Relaxed structures: P4mm PbTiO3(100) on F-43m DyNiSb(100)

5 cells of PbTiO3(100) on 4 of DyNiSb(100), with [012] along [01-1]; the film is strained by +2.2% and −3.7% in the plane and +0.7% along its normal. The learned potential PET-MAD placed the film on the substrate, for up to three pairs of terminations. DFT then relaxed up to 6 Å on each side of the interface, with the rest of the substrate held and the rest of the film rigid, and the same atoms of each slab alone.

The interface (28 Dy, 28 Ni, 75 O, 25 Pb, 28 Sb and 25 Ti atoms), relaxed in r2SCAN+rVV10:
209
Lattice="0 8.9006 0 -8.9006 0 0 0 0 53.76" pbc="T T F"
Ni -6.674 0.003 6.61
Ni -2.224 4.453 6.61
Dy -4.367 0.003 7.8
Dy -0.086 0.004 7.8
Sb -6.678 2.218 7.757
Sb -2.228 2.236 7.76
Dy -8.818 4.453 7.8
Dy -4.537 4.454 7.8
Sb -6.679 6.686 7.76
Sb -2.227 6.668 7.757
Ni -4.45 2.228 9.375
Ni 0 2.228 9.375
Ni -4.451 6.678 9.375
Ni 0 6.678 9.375
Sb -4.445 0 10.94
Sb -0.01 0.001 10.94
Dy -6.676 2.219 10.939
Dy -2.227 2.232 10.939
Sb -8.895 4.45 10.94
Sb -4.461 4.451 10.94
Dy -6.677 6.683 10.939
Dy -2.225 6.669 10.939
Ni -6.675 0 12.512
Ni -2.225 0 12.512
Ni -6.675 4.45 12.512
Ni -2.225 4.45 12.512
Dy -4.45 0 14.085
Dy 0 0 14.085
Sb -6.675 2.225 14.085
Sb -2.225 2.225 14.085
Dy -4.45 4.45 14.085
Dy 0 4.45 14.085
Sb -6.675 6.675 14.085
Sb -2.225 6.675 14.085
Ni -4.45 2.225 15.659
Ni 0 2.225 15.659
Ni -4.45 6.675 15.659
Ni 0 6.675 15.659
Sb -4.45 0 17.232
Sb 0 0 17.232
Dy -6.675 2.225 17.232
Dy -2.225 2.225 17.232
Sb -4.45 4.45 17.232
Sb 0 4.45 17.232
Dy -6.675 6.675 17.232
Dy -2.225 6.675 17.232
Ni -6.675 0 18.805
Ni -2.225 0 18.805
Ni -6.675 4.45 18.805
Ni -2.225 4.45 18.805
Dy -4.45 0 20.379
Dy 0 0 20.379
Sb -6.675 2.225 20.379
Sb -2.225 2.225 20.379
Dy -4.45 4.45 20.379
Dy 0 4.45 20.379
Sb -6.675 6.675 20.379
Sb -2.225 6.675 20.379
Ni -4.45 2.225 21.952
Ni 0 2.225 21.952
Ni -4.45 6.675 21.952
Ni 0 6.675 21.952
Dy -6.685 2.224 23.496
Dy -2.217 2.231 23.494
Dy -6.674 6.679 23.457
Dy -2.232 6.713 23.488
Sb -4.455 0.026 23.591
Sb -4.44 4.442 23.563
Sb -0.007 4.473 23.567
Sb -8.898 8.897 23.619
Ni -6.68 0.012 25.129
Ni -6.665 4.443 25.093
Ni -2.221 4.48 25.084
Ni -2.209 0.039 25.165
Sb -6.483 6.703 26.462
Sb -6.827 2.14 26.6
Sb -2.104 2.355 26.561
Sb -2.343 6.67 26.552
Dy -8.746 4.711 26.849
Dy -4.361 0.262 26.918
Dy -4.54 4.285 26.878
Dy -0.085 8.645 27.087
Ni -0.077 2.353 27.993
Ni -4.444 6.764 27.962
O -5.044 4.017 29.049
O -3.743 0.58 29.122
O -8.246 5.151 29.125
O -7.403 8.014 29.247
O -1.031 8.708 29.185
Ti -6.648 6.386 29.34
Ti -2.619 7.905 29.53
Ti -4.343 2.43 29.612
O -4.789 6.903 29.749
Ti -7.825 0.948 29.794
O -8.894 2.517 29.848
O -2.611 3.272 29.831
Ti -1.047 4.355 29.766
O -1.984 5.984 29.783
O -6.187 1.596 29.867
Pb -3.822 5.337 31.219
O -6.591 5.974 31.397
O -2.745 7.986 31.447
O -4.37 2.305 31.531
O -8.158 0.525 31.587
Pb -1.765 1.759 31.586
Pb -7.216 3.676 31.565
O -0.727 4.312 31.598
Pb -0.105 7.123 31.621
Pb -5.262 8.839 31.578
O -5.411 4.198 33.408
O -1.848 6.037 33.426
O -4.54 6.872 33.398
O -3.643 0.641 33.525
Ti -8.034 0.868 33.513
O -6.266 1.515 33.462
O -0.038 2.436 33.452
Ti -4.486 2.638 33.468
O -2.676 3.308 33.474
Ti -0.983 4.445 33.516
Ti -6.319 6.189 33.453
O -7.221 7.753 33.479
Ti -2.731 7.966 33.482
O -0.957 8.631 33.521
O -8.048 5.082 33.569
Pb -5.452 0.138 35.433
O -8.046 0.595 35.436
Pb -1.891 1.918 35.433
O -4.486 2.375 35.436
Pb -7.232 3.698 35.433
O -0.926 4.155 35.436
Pb -3.671 5.478 35.433
O -6.266 5.935 35.436
Pb -0.111 7.258 35.433
O -2.706 7.715 35.436
O -3.632 0.632 37.395
Ti -8.073 0.881 37.392
O -6.265 1.498 37.394
O -0.072 2.412 37.395
Ti -4.512 2.661 37.392
O -2.705 3.279 37.394
O -5.412 4.192 37.395
Ti -0.952 4.441 37.392
O -8.045 5.059 37.394
O -1.852 5.972 37.395
Ti -6.293 6.221 37.392
O -4.485 6.839 37.394
O -7.193 7.752 37.395
Ti -2.732 8.002 37.392
O -0.925 8.619 37.394
Pb -5.452 0.138 39.354
O -8.046 0.595 39.357
Pb -1.891 1.918 39.354
O -4.486 2.375 39.357
Pb -7.232 3.698 39.354
O -0.926 4.155 39.357
Pb -3.671 5.478 39.354
O -6.266 5.935 39.357
Pb -0.111 7.258 39.354
O -2.706 7.715 39.357
O -3.632 0.632 41.316
Ti -8.073 0.881 41.312
O -6.265 1.498 41.315
O -0.072 2.412 41.316
Ti -4.512 2.661 41.312
O -2.705 3.279 41.315
O -5.412 4.192 41.316
Ti -0.952 4.441 41.312
O -8.045 5.059 41.315
O -1.852 5.972 41.316
Ti -6.293 6.221 41.312
O -4.485 6.839 41.315
O -7.193 7.752 41.316
Ti -2.732 8.002 41.312
O -0.925 8.619 41.315
Pb -5.386 0.138 43.224
Pb -1.826 1.918 43.224
Pb -7.166 3.698 43.224
Pb -3.606 5.479 43.224
Pb -0.046 7.259 43.224
O -8.075 0.591 43.253
O -4.515 2.371 43.253
O -0.955 4.152 43.253
O -6.295 5.932 43.253
O -2.735 7.712 43.253
O -6.263 1.48 45.244
O -2.703 3.26 45.244
O -8.043 5.04 45.244
O -4.483 6.821 45.244
O -0.923 8.601 45.244
O -3.691 0.63 45.254
Ti -8.04 0.87 45.274
O -0.13 2.41 45.254
Ti -4.48 2.65 45.274
O -5.471 4.19 45.254
Ti -0.92 4.43 45.274
O -1.911 5.97 45.254
Ti -6.26 6.21 45.274
O -7.251 7.75 45.254
Ti -2.7 7.99 45.274
Pb -5.299 0.25 47.07
O -8.092 0.595 47.121
Pb -1.739 2.03 47.07
O -4.532 2.375 47.121
Pb -7.079 3.81 47.07
O -0.972 4.155 47.121
Pb -3.519 5.59 47.07
O -6.312 5.935 47.121
Pb -8.859 7.37 47.07
O -2.752 7.715 47.121

The strained slab of P4mm PbTiO3(100) alone (75 O, 25 Pb and 25 Ti atoms), relaxed in r2SCAN+rVV10:
125
Lattice="0 8.9006 0 -8.9006 0 0 0 0 30.72" pbc="T T F"
O -3.663 0.65 6.59
O -2.734 3.349 6.63
O -8.085 5.094 6.591
O -1.877 6.012 6.607
O -7.21 7.791 6.634
O -0.972 8.696 6.566
O -6.354 1.535 6.684
O -0.073 2.457 6.659
O -5.397 4.177 6.657
O -4.583 6.881 6.667
Ti -2.632 8.007 6.749
Ti -8.099 0.865 6.779
Ti -4.402 2.619 6.765
Ti -0.917 4.451 6.77
Ti -6.335 6.222 6.764
Pb -7.109 3.535 8.298
Pb -3.633 5.381 8.309
Pb -5.358 8.891 8.277
O -8.147 0.644 8.592
Pb -1.792 1.855 8.599
O -4.478 2.426 8.577
O -0.963 4.253 8.574
O -6.356 6.002 8.578
Pb -0.036 7.17 8.645
O -2.707 7.819 8.558
O -0.089 2.448 10.524
O -5.405 4.245 10.536
O -1.841 6.028 10.536
O -7.214 7.787 10.524
O -3.615 0.683 10.551
Ti -8.023 0.918 10.581
O -6.295 1.57 10.567
Ti -4.502 2.694 10.569
O -2.724 3.317 10.554
Ti -0.922 4.482 10.582
O -8.085 5.135 10.584
Ti -6.259 6.239 10.567
O -4.517 6.905 10.558
Ti -2.74 8.023 10.576
O -0.955 8.653 10.552
Pb -5.454 0.162 12.494
O -8.049 0.619 12.497
Pb -1.894 1.942 12.494
O -4.489 2.399 12.497
Pb -7.235 3.722 12.494
O -0.929 4.179 12.497
Pb -3.674 5.502 12.494
O -6.269 5.959 12.497
Pb -0.114 7.283 12.494
O -2.709 7.74 12.497
O -3.635 0.656 14.456
Ti -8.076 0.906 14.452
O -6.268 1.523 14.454
O -0.075 2.436 14.456
Ti -4.515 2.686 14.452
O -2.708 3.303 14.454
O -5.415 4.217 14.456
Ti -0.955 4.466 14.452
O -8.048 5.083 14.454
O -1.855 5.997 14.456
Ti -6.295 6.246 14.452
O -4.488 6.863 14.454
O -7.195 7.777 14.456
Ti -2.735 8.026 14.452
O -0.928 8.644 14.454
Pb -5.454 0.162 16.415
O -8.049 0.619 16.418
Pb -1.894 1.942 16.415
O -4.489 2.399 16.418
Pb -7.235 3.722 16.415
O -0.929 4.179 16.418
Pb -3.674 5.502 16.415
O -6.269 5.959 16.418
Pb -0.114 7.283 16.415
O -2.709 7.74 16.418
O -3.635 0.656 18.376
Ti -8.076 0.906 18.373
O -6.268 1.523 18.375
O -0.075 2.436 18.376
Ti -4.515 2.686 18.373
O -2.708 3.303 18.375
O -5.415 4.217 18.376
Ti -0.955 4.466 18.373
O -8.048 5.083 18.375
O -1.855 5.997 18.376
Ti -6.295 6.246 18.373
O -4.488 6.863 18.375
O -7.195 7.777 18.376
Ti -2.735 8.026 18.373
O -0.928 8.644 18.375
Pb -5.389 0.163 20.284
O -8.078 0.616 20.314
Pb -1.829 1.943 20.284
O -4.518 2.396 20.314
Pb -7.169 3.723 20.284
O -0.957 4.176 20.314
Pb -3.609 5.503 20.284
O -6.298 5.956 20.314
Pb -0.049 7.283 20.284
O -2.737 7.736 20.314
O -3.693 0.654 22.315
Ti -8.043 0.894 22.335
O -6.266 1.505 22.305
O -0.133 2.434 22.315
Ti -4.483 2.674 22.335
O -2.706 3.285 22.305
O -5.474 4.215 22.315
Ti -0.923 4.454 22.335
O -8.046 5.065 22.305
O -1.913 5.995 22.315
Ti -6.263 6.234 22.335
O -4.486 6.845 22.305
O -7.254 7.775 22.315
Ti -2.703 8.015 22.335
O -0.926 8.625 22.305
Pb -5.302 0.275 24.13
Pb -1.742 2.055 24.13
Pb -7.082 3.835 24.13
Pb -3.522 5.615 24.13
Pb -8.862 7.395 24.13
O -8.095 0.619 24.182
O -4.535 2.399 24.182
O -0.975 4.179 24.182
O -6.315 5.959 24.182
O -2.755 7.74 24.182

The interface (28 Dy, 28 Ni, 75 O, 25 Pb, 28 Sb and 25 Ti atoms), relaxed in r2SCAN+rVV10:
209
Lattice="0 8.9006 0 -8.9006 0 0 0 0 53.76" pbc="T T F"
Ni -6.674 0.003 6.553
Ni -2.224 4.453 6.553
Dy -4.367 0.003 7.743
Dy -0.086 0.004 7.743
Sb -6.678 2.218 7.7
Sb -2.228 2.236 7.702
Dy -8.818 4.453 7.743
Dy -4.537 4.454 7.743
Sb -6.679 6.686 7.702
Sb -2.227 6.668 7.7
Ni -4.45 2.228 9.317
Ni 0 2.228 9.317
Ni -4.451 6.678 9.317
Ni 0 6.678 9.317
Sb -4.445 0 10.882
Sb -0.01 0.001 10.883
Dy -6.676 2.219 10.881
Dy -2.227 2.232 10.882
Sb -8.895 4.45 10.882
Sb -4.461 4.451 10.883
Dy -6.677 6.683 10.882
Dy -2.225 6.669 10.881
Ni -6.675 0 12.454
Ni -2.225 0 12.454
Ni -6.675 4.45 12.454
Ni -2.225 4.45 12.454
Dy -4.45 0 14.028
Dy 0 0 14.028
Sb -6.675 2.225 14.028
Sb -2.225 2.225 14.028
Dy -4.45 4.45 14.028
Dy 0 4.45 14.028
Sb -6.675 6.675 14.028
Sb -2.225 6.675 14.028
Ni -4.45 2.225 15.601
Ni 0 2.225 15.601
Ni -4.45 6.675 15.601
Ni 0 6.675 15.601
Sb -4.45 0 17.175
Sb 0 0 17.175
Dy -6.675 2.225 17.175
Dy -2.225 2.225 17.175
Sb -4.45 4.45 17.175
Sb 0 4.45 17.175
Dy -6.675 6.675 17.175
Dy -2.225 6.675 17.175
Ni -6.675 0 18.748
Ni -2.225 0 18.748
Ni -6.675 4.45 18.748
Ni -2.225 4.45 18.748
Dy -4.45 0 20.321
Dy 0 0 20.321
Sb -6.675 2.225 20.321
Sb -2.225 2.225 20.321
Dy -4.45 4.45 20.321
Dy 0 4.45 20.321
Sb -6.675 6.675 20.321
Sb -2.225 6.675 20.321
Ni -4.45 2.225 21.895
Ni 0 2.225 21.895
Ni -4.45 6.675 21.895
Ni 0 6.675 21.895
Dy -6.674 2.188 23.425
Dy -2.219 2.179 23.444
Sb -4.443 4.439 23.424
Sb -0.001 4.457 23.419
Dy -6.669 6.707 23.427
Dy -2.23 6.718 23.452
Sb -4.451 0.002 23.606
Sb -8.896 8.895 23.603
Ni -6.666 4.438 24.917
Ni -2.223 4.45 24.967
Ni -6.676 8.896 25.111
Ni -2.222 8.898 25.23
Sb -6.652 2.186 26.488
Sb -2.041 2.271 26.546
Dy -4.457 4.331 26.512
Dy -8.866 4.562 26.492
Sb -6.703 6.696 26.488
Sb -2.392 6.632 26.569
Dy -0.086 8.659 27.131
Dy -4.349 0.231 27.186
Ni -8.607 2.441 28.047
Ni -4.716 6.487 27.976
O -3.975 0.705 29.436
O -0.296 8.27 29.431
Pb -1.722 1.908 29.63
O -7.581 2.775 29.637
Pb -5.318 3.329 29.609
O -5.502 6.211 29.657
Pb -2.918 6.909 29.731
O -2.089 4.505 29.769
Pb -8.736 5.177 29.78
Pb -6.835 8.732 29.761
O -5.708 1.763 31.349
O -7.425 7.193 31.401
Ti -4.108 0.781 31.452
O -6.529 4.398 31.507
Ti -5.805 6.158 31.458
Ti -0.519 8.068 31.479
O -2.127 0.036 31.568
O -8.307 0.851 31.561
Ti -7.712 2.619 31.577
O -3.127 2.68 31.602
O -0.373 3.572 31.603
Ti -2.387 4.372 31.611
O -1.064 6.243 31.553
O -4.811 8.018 31.598
O -3.886 5.424 31.668
O -3.896 0.881 33.493
Pb -1.627 1.736 33.544
O -7.385 2.644 33.506
Pb -5.149 3.566 33.532
Pb -8.698 5.389 33.533
O -5.672 6.232 33.526
Pb -3.384 7.114 33.539
O -0.279 8.011 33.49
O -2.047 4.462 33.55
Pb -6.899 8.841 33.552
O -2.107 0.005 35.459
O -8.314 0.858 35.458
Ti -4.136 0.885 35.455
O -5.667 1.786 35.459
O -2.974 2.638 35.458
Ti -7.697 2.666 35.455
O -0.327 3.566 35.459
O -6.534 4.418 35.458
Ti -2.356 4.446 35.455
O -3.887 5.346 35.459
Ti -5.916 6.226 35.455
O -1.193 6.199 35.458
O -7.447 7.126 35.459
O -4.754 7.979 35.458
Ti -0.576 8.006 35.455
Pb -6.953 0.045 37.418
O -3.85 0.859 37.42
Pb -1.613 1.825 37.418
O -7.41 2.639 37.42
Pb -5.173 3.605 37.418
O -2.07 4.419 37.42
Pb -8.733 5.385 37.418
O -5.63 6.199 37.42
Pb -3.393 7.165 37.418
O -0.289 7.98 37.42
O -2.107 0.005 39.379
O -8.314 0.858 39.378
Ti -4.136 0.885 39.376
O -5.667 1.786 39.379
O -2.974 2.638 39.378
Ti -7.697 2.666 39.376
O -0.327 3.566 39.379
O -6.534 4.418 39.378
Ti -2.356 4.446 39.376
O -3.887 5.346 39.379
Ti -5.916 6.226 39.376
O -1.193 6.199 39.378
O -7.447 7.126 39.379
O -4.754 7.979 39.378
Ti -0.576 8.006 39.376
Pb -6.953 0.045 41.338
O -3.85 0.859 41.341
Pb -1.613 1.825 41.338
O -7.41 2.639 41.341
Pb -5.173 3.605 41.338
O -2.07 4.419 41.341
Pb -8.733 5.385 41.338
O -5.63 6.199 41.341
Pb -3.393 7.165 41.338
O -0.289 7.98 41.341
O -2.122 0.007 43.295
O -8.338 0.881 43.269
Ti -4.141 0.86 43.257
O -5.682 1.787 43.295
Ti -7.702 2.64 43.257
O -2.998 2.662 43.269
O -0.342 3.567 43.295
O -6.558 4.442 43.269
Ti -2.361 4.42 43.257
O -3.902 5.347 43.295
Ti -5.921 6.201 43.257
O -1.218 6.222 43.269
O -7.463 7.127 43.295
O -4.778 8.002 43.269
Ti -0.581 7.981 43.257
O -3.893 0.901 45.25
O -7.454 2.681 45.25
O -2.113 4.461 45.25
O -5.673 6.241 45.25
O -0.333 8.021 45.25
Pb -1.511 1.724 45.393
Pb -5.071 3.504 45.393
Pb -8.631 5.284 45.393
Pb -3.291 7.064 45.393
Pb -6.851 8.845 45.393
Ti -4.117 0.843 47.062
Ti -7.677 2.623 47.062
Ti -2.337 4.403 47.062
Ti -5.897 6.183 47.062
Ti -0.557 7.963 47.062
O -2.115 0.009 47.201
O -8.349 0.91 47.194
O -5.676 1.789 47.201
O -3.009 2.69 47.194
O -0.335 3.569 47.201
O -6.569 4.47 47.194
O -3.895 5.349 47.201
O -1.229 6.25 47.194
O -7.456 7.13 47.201
O -4.789 8.031 47.194

The strained slab of P4mm PbTiO3(100) alone (75 O, 25 Pb and 25 Ti atoms), relaxed in r2SCAN+rVV10:
125
Lattice="0 8.9006 0 -8.9006 0 0 0 0 30.72" pbc="T T F"
O -3.844 0.891 6.584
Pb -1.704 1.572 6.626
O -7.401 2.646 6.585
Pb -5.274 3.447 6.637
O -2.112 4.559 6.587
Pb -8.864 5.241 6.639
O -5.598 6.152 6.584
Pb -3.473 6.906 6.628
O -0.325 8.117 6.585
Pb -7.078 8.858 6.637
Ti -4.129 0.826 8.418
Ti -7.683 2.647 8.433
O -0.332 3.639 8.418
Ti -2.348 4.387 8.439
Ti -5.908 6.19 8.42
O -7.455 7.174 8.408
Ti -0.559 7.977 8.444
O -2.105 0.079 8.474
O -8.286 0.863 8.485
O -5.666 1.828 8.454
O -2.966 2.64 8.455
O -6.52 4.401 8.472
O -3.882 5.4 8.493
O -1.17 6.217 8.464
O -4.748 7.959 8.456
Pb -6.946 0.002 10.486
O -3.849 0.882 10.456
Pb -1.623 1.755 10.482
O -7.411 2.666 10.454
Pb -5.175 3.546 10.478
O -2.057 4.446 10.453
Pb -8.733 5.332 10.491
O -5.641 6.222 10.452
Pb -3.406 7.098 10.474
O -0.277 8.004 10.453
O -2.108 0.005 12.394
O -8.315 0.858 12.393
Ti -4.137 0.885 12.39
O -5.668 1.785 12.394
O -2.974 2.638 12.393
Ti -7.697 2.665 12.39
O -0.328 3.565 12.394
O -6.535 4.418 12.393
Ti -2.357 4.445 12.39
O -3.888 5.345 12.394
Ti -5.917 6.225 12.39
O -1.194 6.198 12.393
O -7.448 7.125 12.394
O -4.755 7.978 12.393
Ti -0.577 8.005 12.39
Pb -6.954 0.044 14.353
O -3.851 0.859 14.356
Pb -1.613 1.824 14.353
O -7.411 2.639 14.356
Pb -5.174 3.604 14.353
O -2.071 4.419 14.356
Pb -8.734 5.385 14.353
O -5.631 6.199 14.356
Pb -3.394 7.165 14.353
O -0.29 7.979 14.356
O -2.108 0.005 16.315
O -8.315 0.858 16.314
Ti -4.137 0.885 16.311
O -5.668 1.785 16.315
O -2.974 2.638 16.314
Ti -7.697 2.665 16.311
O -0.328 3.565 16.315
O -6.535 4.418 16.314
Ti -2.357 4.445 16.311
O -3.888 5.345 16.315
Ti -5.917 6.225 16.311
O -1.194 6.198 16.314
O -7.448 7.125 16.315
O -4.755 7.978 16.314
Ti -0.577 8.005 16.311
Pb -6.954 0.044 18.274
O -3.851 0.859 18.277
Pb -1.613 1.824 18.274
O -7.411 2.639 18.277
Pb -5.174 3.604 18.274
O -2.071 4.419 18.277
Pb -8.734 5.385 18.274
O -5.631 6.199 18.277
Pb -3.394 7.165 18.274
O -0.29 7.979 18.277
O -2.123 0.006 20.231
O -8.339 0.881 20.204
Ti -4.142 0.86 20.193
O -5.683 1.786 20.231
Ti -7.702 2.64 20.193
O -2.998 2.661 20.204
O -0.343 3.567 20.231
O -6.559 4.441 20.204
Ti -2.362 4.42 20.193
O -3.903 5.347 20.231
Ti -5.922 6.2 20.193
O -1.218 6.221 20.204
O -7.463 7.127 20.231
O -4.779 8.001 20.204
Ti -0.582 7.98 20.193
O -3.894 0.9 22.185
O -7.454 2.68 22.185
O -2.114 4.461 22.185
O -5.674 6.241 22.185
O -0.334 8.021 22.185
Pb -1.512 1.724 22.328
Pb -5.072 3.504 22.328
Pb -8.632 5.284 22.328
Pb -3.292 7.064 22.328
Pb -6.852 8.844 22.328
Ti -4.118 0.842 23.997
Ti -7.678 2.622 23.997
Ti -2.338 4.402 23.997
Ti -5.898 6.183 23.997
Ti -0.558 7.963 23.997
O -2.116 0.009 24.136
O -8.35 0.91 24.13
O -5.676 1.789 24.136
O -3.01 2.69 24.13
O -0.336 3.569 24.136
O -6.57 4.47 24.13
O -3.896 5.349 24.136
O -1.23 6.25 24.13
O -7.456 7.129 24.136
O -4.79 8.03 24.13
